Relaxed structures: Ag3VTe4

In Ag3VTe4, one Te atom in 16 was replaced by As, Se or Bi. All runs used one cell of 32 atoms, in which the atoms and the lattice relaxed.

As substituting for Te in Ag3VTe4 (P-43m), 1 in 16, relaxed in r2SCAN:
{"group": "R3m", "cell": {"a": 17.964, "c": 11.168}, "sites": [["Ag", "9b", 0.0802, 0.1605, 0.6689], ["Ag", "9b", 0.1654, 0.0827, 0.334], ["Ag", "18c", 0.0824, 0.4138, 0.6665], ["As", "3a", 0, 0, 0.7103], ["Te", "9b", 0.0007, 0.5003, 0.7337], ["Te", "9b", 0.0802, 0.1604, 0.4226], ["Te", "9b", 0.1776, 0.0888, 0.0907], ["Te", "18c", 0.0076, 0.2512, 0.7563], ["V", "3a", 0, 0, 0.5009], ["V", "9b", 0.0022, 0.5011, 0.5008]]}

As substituting for Te in Ag3VTe4 (P-43m), 1 in 16, relaxed in PBEsol:
{"group": "R3m", "cell": {"a": 17.546, "c": 10.979}, "sites": [["Ag", "9b", 0.0825, 0.1651, 0.6668], ["Ag", "9b", 0.1616, 0.0808, 0.3325], ["Ag", "18c", 0.0023, 0.2533, 0.0003], ["As", "3a", 0, 0, 0.2854], ["Te", "9b", 0.0869, 0.1739, 0.9105], ["Te", "9b", 0.1644, 0.0822, 0.5788], ["Te", "9b", 0.1669, 0.3339, 0.5952], ["Te", "18c", 0.0879, 0.4177, 0.9109], ["V", "3a", 0, 0, 0.4993], ["V", "9b", 0.1678, 0.3355, 0.8321]]}

Se substituting for Te in Ag3VTe4 (P-43m), 1 in 16, relaxed in r2SCAN:
{"group": "R3m", "cell": {"a": 17.986, "c": 11.186}, "sites": [["Ag", "9b", 0.0824, 0.1648, 0.6669], ["Ag", "9b", 0.1665, 0.0833, 0.3339], ["Ag", "18c", 0.0825, 0.414, 0.6666], ["Se", "3a", 0, 0, 0.7098], ["Te", "9b", 0.0013, 0.5006, 0.7346], ["Te", "9b", 0.0793, 0.1587, 0.4224], ["Te", "9b", 0.1776, 0.0888, 0.0907], ["Te", "18c", 0.0071, 0.2518, 0.7568], ["V", "3a", 0, 0, 0.5001], ["V", "9b", 0.0022, 0.5011, 0.5013]]}

Se substituting for Te in Ag3VTe4 (P-43m), 1 in 16, relaxed in PBEsol:
{"group": "R3m", "cell": {"a": 17.597, "c": 10.957}, "sites": [["Ag", "9b", 0.0832, 0.1665, 0.6659], ["Ag", "9b", 0.1647, 0.0823, 0.3332], ["Ag", "18c", 0.0019, 0.2526, 0.0002], ["Se", "3a", 0, 0, 0.2856], ["Te", "9b", 0.087, 0.174, 0.9106], ["Te", "9b", 0.1625, 0.0812, 0.579], ["Te", "9b", 0.1673, 0.3347, 0.5938], ["Te", "18c", 0.0869, 0.4167, 0.9116], ["V", "3a", 0, 0, 0.5001], ["V", "9b", 0.1678, 0.3356, 0.832]]}

Bi substituting for Te in Ag3VTe4 (P-43m), 1 in 16, relaxed in r2SCAN:
{"group": "R3m", "cell": {"a": 18.1, "c": 11.139}, "sites": [["Ag", "9b", 0.0838, 0.1676, 0.6637], ["Ag", "9b", 0.166, 0.083, 0.3323], ["Ag", "18c", 0.083, 0.4161, 0.6674], ["Bi", "3a", 0, 0, 0.7441], ["Te", "9b", 0.079, 0.1579, 0.42], ["Te", "9b", 0.1669, 0.3339, 0.0675], ["Te", "9b", 0.1764, 0.0882, 0.0884], ["Te", "18c", 0.0099, 0.2541, 0.7561], ["V", "3a", 0, 0, 0.4989], ["V", "9b", 0.1668, 0.3337, 0.8336]]}

Bi substituting for Te in Ag3VTe4 (P-43m), 1 in 16, relaxed in PBEsol:
{"group": "R3m", "cell": {"a": 17.725, "c": 10.894}, "sites": [["Ag", "9b", 0.083, 0.1659, 0.6682], ["Ag", "9b", 0.1673, 0.0836, 0.3361], ["Ag", "18c", 0.0002, 0.2506, 0.9993], ["Bi", "3a", 0, 0, 0.2471], ["Te", "9b", 0.0008, 0.5004, 0.2607], ["Te", "9b", 0.0865, 0.1729, 0.9141], ["Te", "9b", 0.1609, 0.0805, 0.5818], ["Te", "18c", 0.0876, 0.4143, 0.9124], ["V", "3a", 0, 0, 0.5003], ["V", "9b", 0.0005, 0.5002, 0.4999]]}
